Relaxed point defects in MgSiO3 (Cmcm)

Each is one defect in a periodic cell, named by the atoms that it adds and removes. Nearby atoms may have rearranged, and its site needn't be the most stable one. Unless it was free, the lattice is the bulk crystal's, which may come from another functional.

One O vacancy (Mg24O71Si24), relaxed in r2SCAN:
119
Lattice="8.0538 0 -6.6561 8.0538 0 6.6561 0 -9.0931 19.9684" pbc="T T T"
O 8.054 -0.657 -4.99
Si 5.369 0.001 -3.323
Si 10.739 0.001 -3.323
O 6.713 -1.136 -2.956
O 9.395 -1.136 -2.956
O 4.026 -1.149 -0.367
O 6.713 -1.146 -0.371
O 9.395 -1.146 -0.371
O 12.082 -1.149 -0.367
Si 5.367 -0.005 0.005
Si 8.054 -0.001 0.004
Si 10.741 -0.005 0.005
Mg 4.026 -2.185 1.671
Mg 6.711 -2.189 1.681
Mg 9.396 -2.189 1.681
Mg 12.082 -2.185 1.671
O 2.682 -0.657 1.668
O 5.37 -0.665 1.667
O 8.054 -0.659 1.666
O 10.738 -0.665 1.667
O 13.426 -0.657 1.668
O 8.054 -3.341 2.947
Si 5.369 0 3.33
Si 8.054 0 3.328
Si 10.738 0 3.33
O 4.027 -1.149 3.701
O 6.709 -1.141 3.703
O 9.399 -1.141 3.703
O 12.081 -1.149 3.701
O 6.718 -3.879 5.004
O 9.389 -3.879 5.004
Mg 2.686 -2.367 4.996
Mg 5.37 -2.37 4.979
Mg 8.054 -2.358 4.991
Mg 10.738 -2.37 4.979
Mg 13.422 -2.367 4.996
O 8.054 -5.696 6.24
O 6.712 -1.149 6.287
O 9.396 -1.149 6.287
Si 4.024 -4.548 6.661
Si 6.71 -4.542 6.655
Si 9.397 -4.542 6.655
Si 8.054 -0.01 6.652
O 2.679 -3.404 7.035
O 5.367 -3.401 7.032
O 8.054 -3.406 7.035
O 10.74 -3.401 7.032
O 13.429 -3.404 7.035
Mg 8.054 -6.735 8.336
O 4.023 -5.209 8.322
O 6.717 -5.212 8.312
O 9.391 -5.212 8.312
O 12.084 -5.209 8.322
Mg 6.712 -2.18 8.324
Mg 9.396 -2.18 8.324
O 2.671 -3.415 9.623
O 5.366 -3.4 9.615
O 8.054 -3.398 9.614
O 10.741 -3.4 9.615
O 13.436 -3.415 9.623
Si 1.282 -4.569 9.998
Si 14.825 -4.569 9.998
Si 4.011 -4.548 9.989
Si 6.708 -4.546 9.983
Si 9.399 -4.546 9.983
Si 12.097 -4.548 9.989
O 2.699 -5.713 10.365
O 5.374 -5.693 10.353
O 8.054 -5.692 10.351
O 10.734 -5.693 10.353
O 13.409 -5.713 10.365
Mg 6.711 -6.911 11.639
Mg 9.397 -6.911 11.639
O 6.712 -3.884 11.648
O 9.396 -3.884 11.648
Mg 8.054 -2.363 11.647
O 4.028 -3.886 11.654
O 12.08 -3.886 11.654
O 2.686 -5.693 12.945
O 5.374 -5.693 12.945
O 8.054 -5.699 12.934
O 10.734 -5.693 12.945
O 13.421 -5.693 12.945
Si 4.029 -4.548 13.317
Si 6.712 -4.547 13.31
Si 9.396 -4.547 13.31
O 6.714 -7.949 13.681
O 9.394 -7.949 13.681
O 8.054 -3.41 13.683
Mg 8.054 -6.756 14.877
Mg 2.687 -6.726 14.973
Mg 5.373 -6.724 15.013
Mg 10.735 -6.724 15.013
Mg 13.42 -6.726 14.973
O 6.732 -5.229 14.986
O 9.376 -5.229 14.986
O 4.026 -7.95 16.272
O 6.722 -7.926 16.276
O 9.385 -7.926 16.276
O 12.081 -7.95 16.272
Si 8.054 -9.078 16.642
O 2.684 -8.432 18.306
O 5.364 -8.435 18.307
O 8.054 -8.419 18.309
O 10.743 -8.435 18.307
O 13.423 -8.432 18.306
Mg 4.02 -6.909 18.303
Mg 6.686 -6.915 18.341
Mg 9.422 -6.915 18.341
Mg 12.087 -6.909 18.303
Si 2.686 -9.092 19.971
Si 13.422 -9.092 19.971
O 4.027 -7.948 20.343
O 6.709 -7.946 20.342
O 9.398 -7.946 20.342
O 12.081 -7.948 20.343
O 6.711 -7.945 22.926
O 9.396 -7.945 22.926
O 8.054 -8.433 24.96
